Relaxed structures: monolayer Sb2Te3 on IrTe2

The learned potential PET-MAD placed the sheet on the contact. DFT then relaxed the sheet and the contact's outer planes.

The sheet on a slab of the contact (Ir32Sb26Te103), relaxed in r2SCAN+rVV10:
161
Lattice="-4.2633 14.7685 0 -10.6583 -11.0764 0 0 0 33.2565" pbc="T T F"
Te -10.125 -8.923 6.99
Te -7.461 -6.154 6.99
Te -11.191 -5.231 6.99
Te -4.796 -3.385 6.99
Te -8.527 -2.461 6.99
Te -12.257 -1.538 6.99
Te -2.132 -0.615 6.99
Te -5.862 0.308 6.99
Te -9.592 1.231 6.99
Te -13.323 2.154 6.99
Te -3.197 3.077 6.99
Te -6.928 4 6.99
Te -10.658 4.923 6.99
Te -4.263 6.769 6.99
Te -7.994 7.692 6.99
Te -5.329 10.461 6.99
Ir -9.592 -6.769 8.465
Ir -6.928 -4 8.465
Ir -10.658 -3.077 8.465
Ir -4.263 -1.231 8.465
Ir -7.994 -0.308 8.465
Ir -11.724 0.615 8.465
Ir -1.599 1.538 8.465
Ir -5.329 2.461 8.465
Ir -9.059 3.384 8.465
Ir -12.79 4.307 8.465
Ir -2.665 5.231 8.465
Ir -6.395 6.154 8.465
Ir -10.125 7.077 8.465
Ir -3.73 8.923 8.465
Ir -7.461 9.846 8.465
Ir -4.796 12.615 8.465
Te -7.994 -8.307 9.871
Te -5.329 -5.538 9.871
Te -9.059 -4.615 9.871
Te -2.665 -2.769 9.871
Te -6.395 -1.846 9.871
Te -10.125 -0.923 9.871
Te 0 0 9.871
Te -3.73 0.923 9.871
Te -7.461 1.846 9.871
Te -11.191 2.769 9.871
Te -1.066 3.692 9.871
Te -4.796 4.615 9.871
Te -8.527 5.538 9.871
Te -2.132 7.384 9.871
Te -5.862 8.307 9.871
Te -3.197 11.076 9.871
Te -10.097 -8.871 12.627
Te -7.492 -6.133 12.589
Te -11.256 -5.171 12.636
Te -4.761 -3.376 12.584
Te -8.569 -2.44 12.595
Te -12.327 -1.512 12.636
Te -2.046 -0.578 12.627
Te -5.818 0.276 12.624
Te -9.596 1.177 12.645
Te -13.275 2.186 12.65
Te -3.182 3.08 12.646
Te -6.927 3.911 12.632
Te -10.639 4.871 12.596
Te -4.32 6.75 12.632
Te -8.01 7.637 12.597
Te -5.312 10.486 12.594
Ir -9.636 -6.692 14.038
Ir -6.926 -3.956 13.979
Ir -4.17 -1.234 14.024
Ir -6.441 6.072 14.046
Ir -10.18 7.047 13.994
Ir -7.437 9.803 13.986
Ir -10.702 -3.008 14.052
Ir -7.955 -0.323 14.055
Ir -11.729 0.607 14.099
Ir -1.549 1.579 14.072
Ir -5.296 2.416 14.074
Ir -9.07 3.327 14.058
Ir -12.77 4.352 14.062
Ir -2.711 5.244 14.078
Ir -3.788 8.905 14.058
Ir -4.737 12.616 14.053
Te -5.345 -5.543 15.353
Te -9.046 -4.527 15.44
Te -6.303 -1.849 15.444
Te -6.878 11.93 15.439
Te -8.046 -8.229 15.477
Te -11.733 -7.33 15.526
Te -10.077 -0.894 15.526
Te -3.665 0.897 15.512
Te -7.441 1.83 15.513
Te -11.216 2.784 15.525
Te -14.896 3.693 15.507
Te -4.83 4.581 15.53
Te -8.609 5.518 15.463
Te -2.152 7.405 15.509
Te -5.92 8.229 15.47
Te -3.203 11.028 15.526
Te -11.61 -1.866 18.848
Te -13.706 1.847 18.84
Te -9.463 1.815 18.843
Te -5.221 1.847 18.835
Te -0.936 1.81 18.835
Te -3.044 5.523 18.83
Te -9.467 -5.62 18.874
Te -7.399 -1.868 18.883
Te -3.101 -1.812 18.879
Te -11.545 5.468 18.871
Te -7.27 5.538 18.864
Te -9.441 9.215 18.917
Te -5.158 9.276 18.87
Sb -7.308 3.058 20.549
Sb -3.064 3.063 20.527
Sb -9.461 -8.032 20.573
Sb -11.605 -4.343 20.554
Sb -7.341 -4.335 20.617
Sb -9.476 -0.644 20.562
Sb -5.207 -0.613 20.581
Sb -0.936 -0.608 20.553
Sb -11.572 3.053 20.551
Sb -9.432 6.742 20.605
Sb -5.174 6.754 20.562
Sb -7.323 10.465 20.614
Sb -3.065 10.461 20.555
Te -11.585 -6.803 22.539
Te -7.325 -6.809 22.545
Te -5.208 -3.081 22.54
Te -3.076 0.601 22.542
Te -5.188 4.303 22.538
Te -7.303 7.993 22.544
Te -9.468 -3.093 22.574
Te -11.59 0.603 22.643
Te -7.355 0.616 22.579
Te -13.719 4.262 22.594
Te -9.457 4.283 22.589
Te -3.037 7.997 22.576
Te -5.18 11.687 22.588
Sb -9.472 -5.562 24.559
Sb -11.598 -1.848 24.556
Sb -7.349 -1.849 24.558
Sb -3.053 -1.845 24.558
Sb -13.706 1.831 24.555
Sb -9.469 1.822 24.556
Sb -5.203 1.834 24.561
Sb -0.925 1.821 24.561
Sb -11.585 5.494 24.556
Sb -7.316 5.51 24.558
Sb -3.059 5.527 24.562
Sb -9.454 9.211 24.562
Sb -5.171 9.23 24.557
Te -7.323 -4.331 26.243
Te -5.203 -0.619 26.247
Te -3.067 3.062 26.246
Te -9.449 6.763 26.247
Te -5.177 6.752 26.248
Te -7.331 10.446 26.245
Te -9.468 -8.025 26.251
Te -11.578 -4.351 26.257
Te -9.444 -0.632 26.272
Te -0.961 -0.629 26.262
Te -11.593 3.072 26.277
Te -7.308 3.085 26.26
Te -3.062 10.43 26.274

The sheet on a slab of the contact (Ir26Sb24Te88), relaxed in r2SCAN+rVV10:
138
Lattice="0 14.7685 0 -12.7899 -7.3843 0 0 0 32.2367" pbc="T T F"
Te -12.134 -5.112 6.992
Te -9.182 -2.272 6.992
Te -2.296 -0.568 6.992
Te -6.231 0.568 6.992
Te -10.166 1.704 6.992
Te -3.279 3.408 6.992
Te -7.215 4.544 6.992
Te -11.15 5.68 6.992
Te -0.328 6.248 6.992
Te -4.263 7.384 6.992
Te -8.199 8.52 6.992
Te -1.312 10.224 6.992
Te -5.247 11.36 6.992
Ir -7.543 -3.976 8.221
Ir -11.478 -2.84 8.221
Ir -4.591 -1.136 8.221
Ir -8.527 0 8.221
Ir -12.462 1.136 8.221
Ir -1.64 1.704 8.221
Ir -5.575 2.84 8.221
Ir -9.511 3.976 8.221
Ir -2.624 5.68 8.221
Ir -6.559 6.816 8.221
Ir -10.494 7.952 8.221
Ir -3.607 9.656 8.221
Ir -0.656 12.497 8.221
Te -9.838 -4.544 9.524
Te -6.887 -1.704 9.524
Te -10.822 -0.568 9.524
Te 0 0 9.524
Te -3.935 1.136 9.524
Te -7.871 2.272 9.524
Te -11.806 3.408 9.524
Te -0.984 3.976 9.524
Te -4.919 5.112 9.524
Te -8.855 6.248 9.524
Te -1.968 7.952 9.524
Te -5.903 9.088 9.524
Te -2.951 11.928 9.524
Te -2.27 -0.562 12.125
Te -6.236 0.606 12.142
Te -3.245 3.424 12.148
Te -1.305 10.195 12.148
Te -5.238 11.364 12.15
Te -12.073 -5.09 12.153
Te -9.155 -2.238 12.16
Te -10.174 1.725 12.162
Te -7.214 4.567 12.177
Te -11.131 5.687 12.161
Te -0.293 6.245 12.159
Te -4.246 7.367 12.172
Te -8.165 8.537 12.182
Ir -4.588 -1.109 13.446
Ir -7.523 -3.944 13.481
Ir -11.425 -2.822 13.468
Ir -8.526 0.049 13.463
Ir -12.463 1.123 13.466
Ir -1.583 1.711 13.451
Ir -5.558 2.875 13.471
Ir -9.516 3.99 13.484
Ir -2.584 5.671 13.472
Ir -6.542 6.822 13.502
Ir -10.451 7.959 13.486
Ir -3.611 9.635 13.473
Ir -0.653 12.475 13.453
Te -3.898 1.161 14.596
Te -12.761 7.365 14.629
Te -2.963 11.929 14.61
Te -9.802 -4.535 14.719
Te -6.878 -1.654 14.666
Te -10.801 -0.548 14.729
Te -7.852 2.311 14.699
Te -11.816 3.398 14.698
Te -0.927 3.971 14.684
Te -4.882 5.126 14.713
Te -8.837 6.248 14.735
Te -1.966 7.942 14.714
Te -5.902 9.104 14.716
Te -10.784 -2.82 17.824
Te -8.633 0.828 17.834
Te -10.732 4.616 17.835
Te -6.539 4.561 17.836
Te -2.308 4.582 17.839
Te -4.357 8.239 17.836
Te -8.619 8.266 17.829
Te -0.081 8.28 17.822
Te -6.469 -2.892 17.851
Te -4.409 0.847 17.882
Te -0.122 0.928 17.872
Te -2.183 11.965 17.877
Sb -10.757 -5.237 19.548
Sb -10.768 2.092 19.547
Sb -8.64 5.808 19.525
Sb -4.379 5.79 19.544
Sb -0.103 5.811 19.543
Sb -6.484 9.468 19.54
Sb -8.653 -1.597 19.559
Sb -4.374 -1.617 19.602
Sb -6.551 2.091 19.563
Sb -2.252 2.137 19.596
Sb -2.201 9.461 19.56
Sb -0.076 13.195 19.591
Te -10.766 -0.361 21.497
Te -6.511 -0.38 21.54
Te -2.236 -0.35 21.546
Te -0.118 3.352 21.531
Te -0.083 10.728 21.534
Te -8.625 -4.07 21.585
Te -8.634 3.345 21.587
Te -4.403 3.341 21.581
Te -10.745 7.049 21.605
Te -2.249 7.028 21.552
Te -4.358 10.695 21.576
Te -6.508 7.022 21.653
Sb -10.752 -2.833 23.57
Sb -6.494 -2.846 23.557
Sb -8.63 0.885 23.566
Sb -4.381 0.876 23.561
Sb -0.095 0.88 23.558
Sb -10.748 4.592 23.556
Sb -6.519 4.581 23.553
Sb -2.265 4.566 23.561
Sb -4.387 8.238 23.556
Sb -8.615 8.252 23.554
Sb -0.115 8.26 23.574
Sb -2.233 11.948 23.561
Te -0.114 5.807 25.246
Te -10.793 -5.252 25.267
Te -8.636 -1.605 25.25
Te -4.353 -1.598 25.253
Te -10.759 2.096 25.251
Te -6.515 2.062 25.264
Te -2.263 2.108 25.252
Te -8.647 5.793 25.285
Te -4.365 5.787 25.275
Te -6.481 9.495 25.28
Te -2.201 9.501 25.258
Te -0.108 13.205 25.256
